Relaxed crystal structures

Pd5Ag2Si3 (P21/m), no spin, relaxed in r2SCAN:
{"group": "P2_1/m", "cell": {"a": 6.447, "b": 3.518, "c": 52.527, "beta": 91.1}, "sites": [["Ag", "2e", 0.8915, 0.75, 0.0148], ["Ag", "2e", 0.3554, 0.75, 0.0156], ["Ag", "2e", 0.633, 0.25, 0.0395], ["Ag", "2e", 0.1095, 0.25, 0.0485], ["Ag", "2e", 0.8046, 0.75, 0.0778], ["Pd", "2e", 0.462, 0.25, 0.0856], ["Si", "2e", 0.2161, 0.75, 0.0828], ["Pd", "2e", 0.0539, 0.25, 0.1091], ["Si", "2e", 0.6968, 0.25, 0.121], ["Pd", "2e", 0.3864, 0.75, 0.1274], ["Pd", "2e", 0.9113, 0.75, 0.149], ["Si", "2e", 0.2002, 0.25, 0.1523], ["Pd", "2e", 0.577, 0.25, 0.1638], ["Pd", "2e", 0.9925, 0.25, 0.1917], ["Ag", "2e", 0.3215, 0.75, 0.1917], ["Si", "2e", 0.7321, 0.75, 0.1914], ["Pd", "2e", 0.5857, 0.25, 0.2196], ["Si", "2e", 0.2186, 0.25, 0.2303], ["Pd", "2e", 0.9258, 0.75, 0.2343], ["Pd", "2e", 0.4309, 0.75, 0.2583], ["Si", "2e", 0.7238, 0.25, 0.2619], ["Pd", "2e", 0.0948, 0.25, 0.2728], ["Pd", "2e", 0.5107, 0.25, 0.3009], ["Ag", "2e", 0.8398, 0.75, 0.3007], ["Si", "2e", 0.2501, 0.75, 0.3008], ["Pd", "2e", 0.1024, 0.25, 0.3288], ["Si", "2e", 0.7357, 0.25, 0.3397], ["Pd", "2e", 0.4426, 0.75, 0.3436], ["Pd", "2e", 0.947, 0.75, 0.3674], ["Si", "2e", 0.241, 0.25, 0.3712], ["Pd", "2e", 0.6121, 0.25, 0.3821], ["Pd", "2e", 0.0277, 0.25, 0.41], ["Ag", "2e", 0.3574, 0.75, 0.4098], ["Si", "2e", 0.767, 0.75, 0.4102], ["Pd", "2e", 0.6187, 0.25, 0.4382], ["Si", "2e", 0.2542, 0.25, 0.4484], ["Pd", "2e", 0.9601, 0.75, 0.4524], ["Pd", "2e", 0.4649, 0.75, 0.4773], ["Si", "2e", 0.7494, 0.25, 0.481], ["Pd", "2e", 0.1405, 0.25, 0.4906]]}
